Relaxed structures from a DFT study of the Σ65 (740)[001] symmetric tilt grain boundary in fcc Rh

They can include metastable forms and reference structures, such as a clean host or a free molecule. Learned potentials proposed many of the starting structures, and made any amorphous part.

The cleaved cell (Rh110, net moment 5.4 μB), relaxed in r2SCAN:
110
Lattice="3.8006 0 0 1.9003 15.3208 0 0 0 39.6227" pbc="T T F"
Rh 1.902 4.007 6.469
Rh 1.902 12.507 6.968
Rh 1.902 1.406 7.15
Rh 3.802 5.621 7.357
Rh 1.902 9.925 7.643
Rh 3.802 14.144 7.814
Rh 3.802 3.031 7.939
Rh 1.902 7.305 8.223
Rh 3.802 11.535 8.451
Rh 3.802 0.451 8.66
Rh 1.902 4.719 8.936
Rh 3.802 8.958 9.134
Rh 1.902 13.207 9.433
Rh 1.902 2.118 9.634
Rh 3.802 6.403 9.871
Rh 1.902 10.636 10.151
Rh 3.802 14.871 10.38
Rh 3.802 3.782 10.565
Rh 1.902 8.032 10.778
Rh 3.802 12.278 11.094
Rh 3.802 1.177 11.302
Rh 1.902 5.433 11.494
Rh 3.802 9.667 11.76
Rh 1.902 13.896 11.997
Rh 1.902 2.815 12.169
Rh 3.802 7.082 12.457
Rh 1.902 11.318 12.731
Rh 1.902 0.22 12.953
Rh 3.802 4.465 13.119
Rh 1.902 8.718 13.374
Rh 3.802 12.966 13.681
Rh 3.802 1.856 13.88
Rh 1.902 6.13 14.108
Rh 3.802 10.374 14.346
Rh 1.902 14.585 14.609
Rh 1.902 3.5 14.73
Rh 3.802 7.79 15.049
Rh 1.902 12.055 15.376
Rh 1.902 0.935 15.547
Rh 3.802 5.174 15.661
Rh 1.902 9.423 15.961
Rh 3.802 13.68 16.357
Rh 3.802 2.586 16.492
Rh 1.902 6.844 16.707
Rh 3.802 11.111 16.945
Rh 3.802 0.027 17.112
Rh 1.902 4.226 17.177
Rh 3.802 8.445 17.719
Rh 1.902 1.811 18.308
Rh 3.802 5.89 18.272
Rh 1.902 10.169 18.365
Rh 1.902 12.95 18.384
Rh 3.802 0.323 19.505
Rh 1.902 4.643 19.518
Rh 1.902 7.386 19.489
Rh 3.802 11.397 19.637
Rh 3.802 2.872 20.049
Rh 3.802 13.933 20.242
Rh 1.902 9.722 20.738
Rh 3.802 5.532 20.924
Rh 1.902 1.216 21.031
Rh 1.902 12.328 21.225
Rh 3.802 8.074 21.468
Rh 1.902 3.804 21.864
Rh 1.902 14.878 21.986
Rh 3.802 10.666 22.259
Rh 1.902 6.442 22.492
Rh 3.802 2.168 22.697
Rh 3.802 13.262 22.912
Rh 1.902 8.988 23.227
Rh 3.802 4.763 23.465
Rh 1.902 0.518 23.636
Rh 1.902 11.606 23.856
Rh 3.802 7.37 24.137
Rh 1.902 3.108 24.414
Rh 1.902 14.193 24.589
Rh 3.802 9.956 24.828
Rh 1.902 5.714 25.078
Rh 3.802 1.458 25.303
Rh 3.802 12.561 25.506
Rh 1.902 8.307 25.803
Rh 3.802 4.048 26.049
Rh 3.802 15.136 26.239
Rh 1.902 10.911 26.46
Rh 3.802 6.656 26.733
Rh 1.902 2.403 26.975
Rh 1.902 13.508 27.188
Rh 3.802 9.252 27.426
Rh 1.902 5.014 27.645
Rh 3.802 0.784 27.911
Rh 3.802 11.858 28.113
Rh 1.902 7.608 28.359
Rh 3.802 3.369 28.613
Rh 3.802 14.465 28.846
Rh 1.902 10.21 29.034
Rh 3.802 5.951 29.302
Rh 1.902 1.703 29.605
Rh 1.902 12.821 29.75
Rh 3.802 8.552 29.989
Rh 1.902 4.286 30.301
Rh 3.802 0.064 30.48
Rh 3.802 11.141 30.676
Rh 1.902 6.888 30.994
Rh 3.802 2.662 31.104
Rh 3.802 13.68 31.348
Rh 1.902 9.471 31.68
Rh 3.802 5.273 31.802
Rh 1.902 12.053 32.26
Rh 3.802 7.874 32.492
Rh 3.802 10.463 33.154
